Relaxed structures: TiAl3

In TiAl3, one Al atom in 24 was replaced by In, Hg or Pb. All runs used one cell of 32 atoms, in which the atoms and the lattice relaxed.

In substituting for Al in TiAl3 (Pm-3m), 1 in 24, relaxed in r2SCAN:
{"group": "P4/mmm", "cell": {"a": 7.958, "c": 7.932}, "sites": [["Al", "1b", 0, 0, 0.5], ["Al", "1c", 0.5, 0.5, 0], ["Al", "1d", 0.5, 0.5, 0.5], ["Al", "2e", 0, 0.5, 0.5], ["Al", "2f", 0, 0.5, 0], ["Al", "8s", 0, 0.2558, 0.2533], ["Al", "8t", 0.25, 0.5, 0.251], ["In", "1a", 0, 0, 0], ["Ti", "4j", 0.2551, 0.2551, 0], ["Ti", "4k", 0.2501, 0.2501, 0.5]]}

In substituting for Al in TiAl3 (Pm-3m), 1 in 24, relaxed in PBEsol:
{"group": "P4/mmm", "cell": {"a": 7.941, "c": 7.915}, "sites": [["Al", "1b", 0, 0, 0.5], ["Al", "1c", 0.5, 0.5, 0], ["Al", "1d", 0.5, 0.5, 0.5], ["Al", "2e", 0, 0.5, 0.5], ["Al", "2f", 0, 0.5, 0], ["Al", "8s", 0, 0.2552, 0.2531], ["Al", "8t", 0.2501, 0.5, 0.2511], ["In", "1a", 0, 0, 0], ["Ti", "4j", 0.2551, 0.2551, 0], ["Ti", "4k", 0.2499, 0.2499, 0.5]]}

In substituting for Al in TiAl3 (Pm-3m), 1 in 24, relaxed in r2SCAN+SOC:
{"group": "P4/mmm", "cell": {"a": 7.958, "c": 7.932}, "sites": [["Al", "1b", 0, 0, 0.5], ["Al", "1c", 0.5, 0.5, 0], ["Al", "1d", 0.5, 0.5, 0.5], ["Al", "2e", 0, 0.5, 0.5], ["Al", "2f", 0, 0.5, 0], ["Al", "8s", 0, 0.2558, 0.2533], ["Al", "8t", 0.2501, 0.5, 0.251], ["In", "1a", 0, 0, 0], ["Ti", "4j", 0.255, 0.255, 0], ["Ti", "4k", 0.2502, 0.2502, 0.5]]}

In substituting for Al in TiAl3 (Pm-3m), 1 in 24, relaxed in HSE06:
{"group": "P4/mmm", "cell": {"a": 7.961, "c": 7.929}, "sites": [["Al", "1b", 0, 0, 0.5], ["Al", "1c", 0.5, 0.5, 0], ["Al", "1d", 0.5, 0.5, 0.5], ["Al", "2e", 0, 0.5, 0.5], ["Al", "2f", 0, 0.5, 0], ["Al", "8s", 0, 0.2555, 0.2533], ["Al", "8t", 0.2499, 0.5, 0.251], ["In", "1a", 0, 0, 0], ["Ti", "4j", 0.2555, 0.2555, 0], ["Ti", "4k", 0.2504, 0.2504, 0.5]]}

Hg substituting for Al in TiAl3 (Pm-3m), 1 in 24, relaxed in r2SCAN:
{"group": "P4/mmm", "cell": {"a": 7.955, "c": 7.903}, "sites": [["Al", "1b", 0, 0, 0.5], ["Al", "1c", 0.5, 0.5, 0], ["Al", "1d", 0.5, 0.5, 0.5], ["Al", "2e", 0, 0.5, 0.5], ["Al", "2f", 0, 0.5, 0], ["Al", "8s", 0, 0.2535, 0.2505], ["Al", "8t", 0.2494, 0.5, 0.2512], ["Hg", "1a", 0, 0, 0], ["Ti", "4j", 0.2569, 0.2569, 0], ["Ti", "4k", 0.2493, 0.2493, 0.5]]}

Hg substituting for Al in TiAl3 (Pm-3m), 1 in 24, relaxed in PBEsol:
{"group": "P4/mmm", "cell": {"a": 7.938, "c": 7.885}, "sites": [["Al", "1b", 0, 0, 0.5], ["Al", "1c", 0.5, 0.5, 0], ["Al", "1d", 0.5, 0.5, 0.5], ["Al", "2e", 0, 0.5, 0.5], ["Al", "2f", 0, 0.5, 0], ["Al", "8s", 0, 0.2529, 0.2502], ["Al", "8t", 0.2495, 0.5, 0.2514], ["Hg", "1a", 0, 0, 0], ["Ti", "4j", 0.2573, 0.2573, 0], ["Ti", "4k", 0.2491, 0.2491, 0.5]]}

Hg substituting for Al in TiAl3 (Pm-3m), 1 in 24, relaxed in r2SCAN+SOC:
{"group": "P4/mmm", "cell": {"a": 7.952, "c": 7.902}, "sites": [["Al", "1b", 0, 0, 0.5], ["Al", "1c", 0.5, 0.5, 0], ["Al", "1d", 0.5, 0.5, 0.5], ["Al", "2e", 0, 0.5, 0.5], ["Al", "2f", 0, 0.5, 0], ["Al", "8s", 0, 0.2531, 0.2503], ["Al", "8t", 0.2494, 0.5, 0.2512], ["Hg", "1a", 0, 0, 0], ["Ti", "4j", 0.2567, 0.2567, 0], ["Ti", "4k", 0.2491, 0.2491, 0.5]]}

Hg substituting for Al in TiAl3 (Pm-3m), 1 in 24, relaxed in HSE06:
{"group": "P4/mmm", "cell": {"a": 7.957, "c": 7.901}, "sites": [["Al", "1b", 0, 0, 0.5], ["Al", "1c", 0.5, 0.5, 0], ["Al", "1d", 0.5, 0.5, 0.5], ["Al", "2e", 0, 0.5, 0.5], ["Al", "2f", 0, 0.5, 0], ["Al", "8s", 0, 0.2531, 0.2503], ["Al", "8t", 0.2495, 0.5, 0.251], ["Hg", "1a", 0, 0, 0], ["Ti", "4j", 0.2571, 0.2571, 0], ["Ti", "4k", 0.2493, 0.2493, 0.5]]}

Pb substituting for Al in TiAl3 (Pm-3m), 1 in 24, relaxed in r2SCAN:
{"group": "P4/mmm", "cell": {"a": 7.983, "c": 7.954}, "sites": [["Al", "1b", 0, 0, 0.5], ["Al", "1c", 0.5, 0.5, 0], ["Al", "1d", 0.5, 0.5, 0.5], ["Al", "2e", 0, 0.5, 0.5], ["Al", "2f", 0, 0.5, 0], ["Al", "8s", 0, 0.2603, 0.2566], ["Al", "8t", 0.251, 0.5, 0.2513], ["Pb", "1a", 0, 0, 0], ["Ti", "4j", 0.2553, 0.2553, 0], ["Ti", "4k", 0.2495, 0.2495, 0.5]]}

Pb substituting for Al in TiAl3 (Pm-3m), 1 in 24, relaxed in PBEsol:
{"group": "P4/mmm", "cell": {"a": 7.965, "c": 7.94}, "sites": [["Al", "1b", 0, 0, 0.5], ["Al", "1c", 0.5, 0.5, 0], ["Al", "1d", 0.5, 0.5, 0.5], ["Al", "2e", 0, 0.5, 0.5], ["Al", "2f", 0, 0.5, 0], ["Al", "8s", 0, 0.2595, 0.2565], ["Al", "8t", 0.2511, 0.5, 0.2514], ["Pb", "1a", 0, 0, 0], ["Ti", "4j", 0.2556, 0.2556, 0], ["Ti", "4k", 0.2493, 0.2493, 0.5]]}

Pb substituting for Al in TiAl3 (Pm-3m), 1 in 24, relaxed in r2SCAN+SOC:
{"group": "P4/mmm", "cell": {"a": 7.982, "c": 7.949}, "sites": [["Al", "1b", 0, 0, 0.5], ["Al", "1c", 0.5, 0.5, 0], ["Al", "1d", 0.5, 0.5, 0.5], ["Al", "2e", 0, 0.5, 0.5], ["Al", "2f", 0, 0.5, 0], ["Al", "8s", 0, 0.2602, 0.2565], ["Al", "8t", 0.2509, 0.5, 0.2512], ["Pb", "1a", 0, 0, 0], ["Ti", "4j", 0.2552, 0.2552, 0], ["Ti", "4k", 0.2495, 0.2495, 0.5]]}

Pb substituting for Al in TiAl3 (Pm-3m), 1 in 24, relaxed in HSE06:
{"group": "P4/mmm", "cell": {"a": 7.988, "c": 7.944}, "sites": [["Al", "1b", 0, 0, 0.5], ["Al", "1c", 0.5, 0.5, 0], ["Al", "1d", 0.5, 0.5, 0.5], ["Al", "2e", 0, 0.5, 0.5], ["Al", "2f", 0, 0.5, 0], ["Al", "8s", 0, 0.2598, 0.2566], ["Al", "8t", 0.2507, 0.5, 0.251], ["Pb", "1a", 0, 0, 0], ["Ti", "4j", 0.2557, 0.2557, 0], ["Ti", "4k", 0.25, 0.25, 0.5]]}
